Relaxed structures from a DFT study of Al(acac)(CH3) adsorbed on Al-terminated θ-CuAl2(001) precovered with 10.9 O per nm²

They can include metastable forms and reference structures, such as a clean host or a free molecule. Learned potentials proposed many of the starting structures, and made any amorphous part.

A slab (Al65C6Cu24H10O18), relaxed in rev-vdW-DF2 with the first 48 atoms held:
123
Lattice="12.0884 0 0 0 12.0884 0 0 0 25" pbc="T T F"
Al 3.979 0.957 6
Al 10.023 0.957 6
Al 0.957 2.065 6
Al 7.001 2.065 6
Al 5.088 3.979 6
Al 11.132 3.979 6
Al 2.065 5.088 6
Al 8.11 5.088 6
Al 3.979 7.001 6
Al 10.023 7.001 6
Al 0.957 8.11 6
Al 7.001 8.11 6
Al 5.088 10.023 6
Al 11.132 10.023 6
Al 2.065 11.132 6
Al 8.11 11.132 6
Cu 0 0 7.218
Cu 6.044 0 7.218
Cu 3.022 3.022 7.218
Cu 9.066 3.022 7.218
Cu 0 6.044 7.218
Cu 6.044 6.044 7.218
Cu 3.022 9.066 7.218
Cu 9.066 9.066 7.218
Al 2.065 0.957 8.435
Al 8.11 0.957 8.435
Al 5.088 2.065 8.435
Al 11.132 2.065 8.435
Al 0.957 3.979 8.435
Al 7.001 3.979 8.435
Al 3.979 5.088 8.435
Al 10.023 5.088 8.435
Al 2.065 7.001 8.435
Al 8.11 7.001 8.435
Al 5.088 8.11 8.435
Al 11.132 8.11 8.435
Al 0.957 10.023 8.435
Al 7.001 10.023 8.435
Al 3.979 11.132 8.435
Al 10.023 11.132 8.435
Cu 0 0 9.653
Cu 6.044 0 9.653
Cu 3.022 3.022 9.653
Cu 9.066 3.022 9.653
Cu 0 6.044 9.653
Cu 6.044 6.044 9.653
Cu 3.022 9.066 9.653
Cu 9.066 9.066 9.653
Al 7.081 2.069 10.739
Al 2.035 5.096 10.748
Al 5.142 3.965 10.813
Al 8.148 5.084 10.766
Al 7.013 8.015 10.825
Al 0.945 8.125 10.789
Al 2.039 11.133 10.773
Al 8.07 11.176 10.829
Al 4.006 1.018 10.906
Al 11.205 3.978 10.926
Al 4.02 7.015 10.884
Al 5.12 10.075 10.878
Al 10.113 1.037 10.993
Al 1.13 1.925 11.045
Al 10.105 7.082 11.011
Al 11.034 10.081 10.971
Cu 6.056 0.185 12.039
Cu 3.155 3.22 12.035
Cu 6.052 5.943 12.033
Cu 9.167 3.104 12.095
Cu 3.07 9.132 12.055
Cu 8.956 9.125 12.101
Cu 0.023 6.088 12.158
Cu 12.032 12.025 12.154
Al 7.642 1.643 13.377
Al 7.626 4.554 13.397
Al 1.706 4.721 13.433
Al 1.608 7.635 13.378
Al 1.571 10.674 13.411
Al 7.167 7.462 13.695
Al 4.709 9.207 13.742
Al 7.179 10.879 13.74
Al 2.307 1.785 13.828
O 7.733 9.172 13.824
Al 4.464 0.126 13.923
Al 4.893 3.262 13.879
Al 4.464 6.181 13.882
O 6.698 3.083 14.107
O 2.63 6.27 14.102
O 2.614 12.003 14.13
O 8.345 0.144 14.234
O 8.312 6.094 14.228
Al 10.218 0.074 14.265
Al 11.335 3.1 14.341
Al 10.177 6.123 14.262
O 0.887 9.136 14.271
O 1.101 3.165 14.351
O 5.41 7.688 14.437
O 5.4 10.709 14.516
O 4.091 1.808 14.592
Al 11.211 9.146 14.6
O 10.806 1.572 14.874
O 10.712 4.603 14.878
O 4.638 4.713 14.966
O 10.637 7.609 14.997
O 10.584 10.655 15.015
H 2.563 8.597 16.481
Al 4.436 4.675 16.75
H 0.777 2.361 17.045
O 2.917 3.744 17.132
O 3.767 6.324 17.117
C 2.505 6.607 17.246
C 1.74 4.258 17.312
C 1.495 5.641 17.306
H 6.301 3.082 17.439
H 11.739 3.727 17.369
H 0.465 5.978 17.409
C 2.183 8.062 17.366
H 6.878 4.752 17.489
H 1.107 8.242 17.462
C 0.633 3.296 17.6
C 6.014 4.107 17.722
H 2.71 8.478 18.238
H 0.659 3.048 18.675
H 5.875 4.122 18.813

A slab (Al65C6Cu24H10O18), relaxed in rev-vdW-DF2 with the first 48 atoms held:
123
Lattice="12.0884 0 0 0 12.0884 0 0 0 25" pbc="T T F"
Al 3.979 0.957 6
Al 10.023 0.957 6
Al 0.957 2.065 6
Al 7.001 2.065 6
Al 5.088 3.979 6
Al 11.132 3.979 6
Al 2.065 5.088 6
Al 8.11 5.088 6
Al 3.979 7.001 6
Al 10.023 7.001 6
Al 0.957 8.11 6
Al 7.001 8.11 6
Al 5.088 10.023 6
Al 11.132 10.023 6
Al 2.065 11.132 6
Al 8.11 11.132 6
Cu 0 0 7.218
Cu 6.044 0 7.218
Cu 3.022 3.022 7.218
Cu 9.066 3.022 7.218
Cu 0 6.044 7.218
Cu 6.044 6.044 7.218
Cu 3.022 9.066 7.218
Cu 9.066 9.066 7.218
Al 2.065 0.957 8.435
Al 8.11 0.957 8.435
Al 5.088 2.065 8.435
Al 11.132 2.065 8.435
Al 0.957 3.979 8.435
Al 7.001 3.979 8.435
Al 3.979 5.088 8.435
Al 10.023 5.088 8.435
Al 2.065 7.001 8.435
Al 8.11 7.001 8.435
Al 5.088 8.11 8.435
Al 11.132 8.11 8.435
Al 0.957 10.023 8.435
Al 7.001 10.023 8.435
Al 3.979 11.132 8.435
Al 10.023 11.132 8.435
Cu 0 0 9.653
Cu 6.044 0 9.653
Cu 3.022 3.022 9.653
Cu 9.066 3.022 9.653
Cu 0 6.044 9.653
Cu 6.044 6.044 9.653
Cu 3.022 9.066 9.653
Cu 9.066 9.066 9.653
Al 9.996 7.021 10.843
Al 1.003 8.113 10.8
Al 7.004 8.087 10.774
Al 5.119 10.03 10.802
Al 8.074 11.141 10.823
Al 2.087 11.168 10.769
Al 7.085 2.07 10.872
Al 11.155 3.911 10.892
Al 5.054 4.016 10.94
Al 2.029 5.009 10.854
Al 8.096 5.036 10.853
Al 4 6.99 10.896
Al 11.091 10.02 10.916
Al 10.066 1.013 10.955
Al 4.047 1.125 11.005
Al 1.1 1.927 11.023
Cu 6.162 6.065 11.938
Cu 6.083 0.105 11.996
Cu 11.934 6.071 12.004
Cu 9.08 3.124 12.078
Cu 3.059 9.116 12.079
Cu 9.06 9.058 12.074
Cu 11.968 11.984 12.176
Cu 3.035 3.156 12.335
Al 4.221 11.418 13.27
Al 1.407 10.515 13.376
Al 1.813 7.585 13.569
Al 7.087 10.568 13.586
Al 8.126 1.456 13.7
Al 7.276 4.369 13.673
O 0.685 6.175 13.732
Al 7.281 7.296 13.735
Al 4.729 8.79 13.693
O 7.875 8.963 13.742
Al 1.875 1.405 13.77
Al 1.966 4.911 13.895
Al 4.805 6.012 13.863
Al 10.762 2.862 13.967
O 2.603 11.762 14.042
O 8.27 11.761 14.139
Al 5.012 2.864 14.226
O 3.098 6.345 14.194
Al 10.14 11.808 14.154
O 6.857 2.572 14.281
O 0.87 8.997 14.345
O 5.373 10.335 14.31
O 0.344 2.277 14.426
O 8.226 5.867 14.399
O 5.572 4.584 14.529
O 9.806 1.471 14.56
Al 10.02 5.893 14.595
O 5.615 7.504 14.553
Al 11.22 8.947 14.78
O 10.655 4.343 14.883
O 10.489 7.456 15.09
O 10.687 10.511 15.149
O 2.521 1.883 15.492
O 1.768 4.413 15.693
C 3.872 2.287 15.872
Al 1.013 2.773 16.019
H 4.57 0.231 16.098
C 2.873 4.528 16.588
C 4.517 1.163 16.679
C 3.799 3.552 16.659
H 2.821 6.657 16.793
H 5.543 1.437 16.97
H 4.621 3.723 17.36
C 2.811 5.756 17.427
H 3.937 0.957 17.597
C 0.108 2.495 17.709
H 11.243 3.044 17.729
H 11.966 1.429 17.864
H 1.876 5.778 18.01
H 3.662 5.801 18.118
H 0.711 2.831 18.566

A slab (Al65C6Cu24H10O18), relaxed in rev-vdW-DF2 with the first 48 atoms held:
123
Lattice="12.0884 0 0 0 12.0884 0 0 0 25" pbc="T T F"
Al 3.979 0.957 6
Al 10.023 0.957 6
Al 0.957 2.065 6
Al 7.001 2.065 6
Al 5.088 3.979 6
Al 11.132 3.979 6
Al 2.065 5.088 6
Al 8.11 5.088 6
Al 3.979 7.001 6
Al 10.023 7.001 6
Al 0.957 8.11 6
Al 7.001 8.11 6
Al 5.088 10.023 6
Al 11.132 10.023 6
Al 2.065 11.132 6
Al 8.11 11.132 6
Cu 0 0 7.218
Cu 6.044 0 7.218
Cu 3.022 3.022 7.218
Cu 9.066 3.022 7.218
Cu 0 6.044 7.218
Cu 6.044 6.044 7.218
Cu 3.022 9.066 7.218
Cu 9.066 9.066 7.218
Al 2.065 0.957 8.435
Al 8.11 0.957 8.435
Al 5.088 2.065 8.435
Al 11.132 2.065 8.435
Al 0.957 3.979 8.435
Al 7.001 3.979 8.435
Al 3.979 5.088 8.435
Al 10.023 5.088 8.435
Al 2.065 7.001 8.435
Al 8.11 7.001 8.435
Al 5.088 8.11 8.435
Al 11.132 8.11 8.435
Al 0.957 10.023 8.435
Al 7.001 10.023 8.435
Al 3.979 11.132 8.435
Al 10.023 11.132 8.435
Cu 0 0 9.653
Cu 6.044 0 9.653
Cu 3.022 3.022 9.653
Cu 9.066 3.022 9.653
Cu 0 6.044 9.653
Cu 6.044 6.044 9.653
Cu 3.022 9.066 9.653
Cu 9.066 9.066 9.653
Al 3.898 0.956 10.777
Al 5.1 4.009 10.822
Al 8.138 5.131 10.819
Al 2.19 5.154 10.758
Al 4.078 7.121 10.831
Al 0.994 8.11 10.808
Al 7.071 8.119 10.784
Al 5.117 10.035 10.832
Al 10.01 0.947 10.918
Al 0.991 2.028 10.851
Al 6.908 1.974 10.879
Al 11.083 4.035 10.927
Al 11.112 10.059 10.916
Al 1.983 11.067 10.884
Al 10.178 7.06 11.028
Al 7.944 11.035 11.125
Cu 8.957 2.955 12.032
Cu 6.038 6.134 11.974
Cu 3.086 9.088 11.994
Cu 12.074 0.004 12.052
Cu 2.968 3.286 12.141
Cu 0.307 6.04 12.114
Cu 5.696 0.036 12.197
Cu 9.186 9.01 12.209
Al 4.3 5.233 13.344
Al 7.698 7.288 13.334
Al 1.911 7.475 13.417
Al 3.618 10.945 13.459
Al 1.641 1.167 13.598
Al 0.26 4.192 13.62
Al 4.707 8.213 13.719
O 3.207 2.008 13.826
Al 4.991 2.024 13.829
Al 10.631 2.232 13.794
O 8.067 2.755 13.832
Al 0.557 10.484 13.828
Al 9.576 11.127 13.822
Al 6.456 10.328 13.928
O 0.379 2.387 14.12
O 6.539 8.463 14.107
O 0.701 8.652 14.148
O 5.34 3.889 14.151
O 8.119 5.722 14.178
O 3.529 6.78 14.181
Al 10.933 8.356 14.185
Al 7.125 4.214 14.316
O 2.052 11.542 14.293
O 9.742 0.8 14.386
O 10.673 4.047 14.385
O 4.72 9.991 14.517
O 10.922 10.192 14.602
O 7.833 11.322 14.555
Al 7.922 1.111 14.746
Al 9.685 5.408 15.083
O 10.473 6.96 15.094
O 6.104 1.55 15.189
O 7.311 4.039 16.142
O 8.138 1.519 16.576
Al 6.561 2.451 16.697
C 8.653 4.531 16.68
H 10.546 0.362 16.928
C 9.284 2.075 17.176
C 9.446 3.409 17.249
H 7.764 6.427 17.269
C 10.208 1.043 17.727
C 8.313 5.59 17.726
H 10.347 3.743 17.776
H 11.088 1.507 18.19
H 4.587 3.127 18.162
H 9.235 5.996 18.169
C 5.458 2.464 18.289
H 9.694 0.424 18.48
H 5.077 1.46 18.529
H 7.695 5.173 18.542
H 6.018 2.829 19.164

A slab (Al65C6Cu24H10O18), relaxed in rev-vdW-DF2 with the first 48 atoms held:
123
Lattice="12.0884 0 0 0 12.0884 0 0 0 25" pbc="T T F"
Al 3.979 0.957 6
Al 10.023 0.957 6
Al 0.957 2.065 6
Al 7.001 2.065 6
Al 5.088 3.979 6
Al 11.132 3.979 6
Al 2.065 5.088 6
Al 8.11 5.088 6
Al 3.979 7.001 6
Al 10.023 7.001 6
Al 0.957 8.11 6
Al 7.001 8.11 6
Al 5.088 10.023 6
Al 11.132 10.023 6
Al 2.065 11.132 6
Al 8.11 11.132 6
Cu 0 0 7.218
Cu 6.044 0 7.218
Cu 3.022 3.022 7.218
Cu 9.066 3.022 7.218
Cu 0 6.044 7.218
Cu 6.044 6.044 7.218
Cu 3.022 9.066 7.218
Cu 9.066 9.066 7.218
Al 2.065 0.957 8.435
Al 8.11 0.957 8.435
Al 5.088 2.065 8.435
Al 11.132 2.065 8.435
Al 0.957 3.979 8.435
Al 7.001 3.979 8.435
Al 3.979 5.088 8.435
Al 10.023 5.088 8.435
Al 2.065 7.001 8.435
Al 8.11 7.001 8.435
Al 5.088 8.11 8.435
Al 11.132 8.11 8.435
Al 0.957 10.023 8.435
Al 7.001 10.023 8.435
Al 3.979 11.132 8.435
Al 10.023 11.132 8.435
Cu 0 0 9.653
Cu 6.044 0 9.653
Cu 3.022 3.022 9.653
Cu 9.066 3.022 9.653
Cu 0 6.044 9.653
Cu 6.044 6.044 9.653
Cu 3.022 9.066 9.653
Cu 9.066 9.066 9.653
Al 7.053 2.1 10.729
Al 2.04 5.061 10.748
Al 0.947 8.113 10.779
Al 7.016 8.088 10.788
Al 2.014 11.119 10.778
Al 8.035 11.139 10.841
Al 3.975 1.008 10.888
Al 10.073 0.952 10.934
Al 5.093 4.022 10.878
Al 11.189 3.974 10.915
Al 3.983 7.006 10.873
Al 5.077 10.09 10.896
Al 1.12 1.915 11.04
Al 8.074 4.99 10.985
Al 10.054 7.033 10.994
Al 11.043 10.045 10.984
Cu 6.017 0.202 12.021
Cu 6.059 6.113 11.975
Cu 9.252 2.985 12.112
Cu 3.108 3.15 12.09
Cu 0.067 6.075 12.106
Cu 3.014 9.095 12.053
Cu 9.022 9.103 12.145
Cu 12.012 12.039 12.142
Al 7.615 1.654 13.338
Al 1.662 4.69 13.422
Al 1.554 7.578 13.405
Al 1.505 10.603 13.395
Al 7.025 7.601 13.721
Al 4.354 0.161 13.844
Al 6.902 4.766 13.817
Al 4.408 6.29 13.82
Al 4.581 9.304 13.772
O 7.671 9.257 13.834
Al 7.102 10.946 13.752
Al 4.762 3.195 13.939
Al 10.192 0.07 14.032
Al 11.07 3.161 13.974
O 6.612 2.961 14.111
O 2.554 11.918 14.106
O 8.323 0.176 14.212
O 0.881 3.207 14.225
O 2.613 6.218 14.152
O 0.764 9.077 14.209
Al 2.066 1.681 14.262
Al 11.038 9.136 14.34
Al 9.784 6.121 14.422
O 7.96 6.157 14.472
O 5.294 7.802 14.451
O 5.316 10.789 14.52
O 5.143 4.857 14.615
O 3.941 1.786 14.691
O 10.421 4.579 14.737
O 10.831 1.565 14.909
O 10.423 7.632 14.874
O 10.579 10.694 14.872
O 1.38 1.334 16.106
Al 11.633 1.45 16.494
H 3.943 0.662 16.756
O 11.69 3.165 17.084
H 0.292 5.745 17.075
C 2.159 1.787 17.153
H 11.181 11.229 17.474
C 3.257 0.886 17.583
C 0.663 3.723 17.575
C 11.071 0.171 17.84
C 1.87 2.994 17.755
H 2.822 12.015 17.913
C 0.53 5.152 17.975
H 10.009 0.307 18.1
H 3.824 1.324 18.414
H 1.445 5.544 18.434
H 2.607 3.398 18.45
H 11.766 5.279 18.66
H 11.651 0.277 18.771

A slab (Al65C6Cu24H10O18), relaxed in rev-vdW-DF2 with the first 48 atoms held:
123
Lattice="12.0884 0 0 0 12.0884 0 0 0 25" pbc="T T F"
Al 3.979 0.957 6
Al 10.023 0.957 6
Al 0.957 2.065 6
Al 7.001 2.065 6
Al 5.088 3.979 6
Al 11.132 3.979 6
Al 2.065 5.088 6
Al 8.11 5.088 6
Al 3.979 7.001 6
Al 10.023 7.001 6
Al 0.957 8.11 6
Al 7.001 8.11 6
Al 5.088 10.023 6
Al 11.132 10.023 6
Al 2.065 11.132 6
Al 8.11 11.132 6
Cu 0 0 7.218
Cu 6.044 0 7.218
Cu 3.022 3.022 7.218
Cu 9.066 3.022 7.218
Cu 0 6.044 7.218
Cu 6.044 6.044 7.218
Cu 3.022 9.066 7.218
Cu 9.066 9.066 7.218
Al 2.065 0.957 8.435
Al 8.11 0.957 8.435
Al 5.088 2.065 8.435
Al 11.132 2.065 8.435
Al 0.957 3.979 8.435
Al 7.001 3.979 8.435
Al 3.979 5.088 8.435
Al 10.023 5.088 8.435
Al 2.065 7.001 8.435
Al 8.11 7.001 8.435
Al 5.088 8.11 8.435
Al 11.132 8.11 8.435
Al 0.957 10.023 8.435
Al 7.001 10.023 8.435
Al 3.979 11.132 8.435
Al 10.023 11.132 8.435
Cu 0 0 9.653
Cu 6.044 0 9.653
Cu 3.022 3.022 9.653
Cu 9.066 3.022 9.653
Cu 0 6.044 9.653
Cu 6.044 6.044 9.653
Cu 3.022 9.066 9.653
Cu 9.066 9.066 9.653
Al 7.058 2.081 10.746
Al 2.046 5.073 10.743
Al 0.947 8.11 10.775
Al 7.05 8.072 10.806
Al 2.01 11.115 10.774
Al 8.041 11.128 10.845
Al 3.98 1.007 10.889
Al 10.06 1.002 10.942
Al 5.123 4.013 10.858
Al 3.998 7.015 10.884
Al 5.09 10.067 10.892
Al 1.1 1.938 11.018
Al 11.166 3.985 10.954
Al 8.088 5.012 10.968
Al 10.063 7.028 10.975
Al 11.036 10.033 11.013
Cu 5.998 0.166 12.037
Cu 6.077 6.102 11.974
Cu 9.174 3.043 12.123
Cu 3.132 3.182 12.059
Cu 0.084 6.056 12.114
Cu 3.014 9.103 12.056
Cu 11.975 12.029 12.143
Cu 9.075 9.091 12.166
Al 7.65 1.581 13.346
Al 1.575 7.574 13.406
Al 1.47 10.617 13.387
Al 1.668 4.678 13.45
Al 7.052 7.535 13.737
Al 7.083 10.893 13.739
Al 2.173 1.754 13.833
Al 6.968 4.685 13.776
Al 4.432 6.235 13.819
Al 4.588 9.24 13.767
Al 4.344 0.104 13.917
Al 4.811 3.137 13.932
O 7.642 9.207 13.86
Al 10.949 9.038 13.995
Al 10.234 0.015 14.094
O 6.644 2.885 14.131
O 2.635 6.194 14.145
O 0.705 9.077 14.121
O 2.493 11.967 14.105
O 8.346 0.077 14.196
O 0.983 3.146 14.341
Al 11.208 3.063 14.311
Al 9.811 6.043 14.532
O 7.991 6.08 14.492
O 5.306 7.743 14.464
O 5.289 10.724 14.548
O 5.186 4.8 14.58
O 3.95 1.753 14.664
O 10.756 1.492 14.832
O 10.421 7.604 14.819
O 10.492 4.525 14.898
O 10.474 10.512 14.978
H 8.879 2.223 16.596
H 6.169 8.552 16.678
Al 10.217 10.279 16.746
O 8.609 9.49 17.085
C 8.49 0.284 17.342
H 11.931 8.486 17.333
C 7.492 10.111 17.305
O 9.709 11.947 17.262
C 8.33 1.764 17.435
H 7.279 2.076 17.42
C 7.383 11.508 17.36
C 6.3 9.237 17.529
H 0.549 10.099 17.543
H 6.393 11.942 17.486
C 11.722 9.505 17.696
H 5.382 9.816 17.672
H 8.812 2.127 18.357
H 6.484 8.612 18.418
H 11.547 9.442 18.781
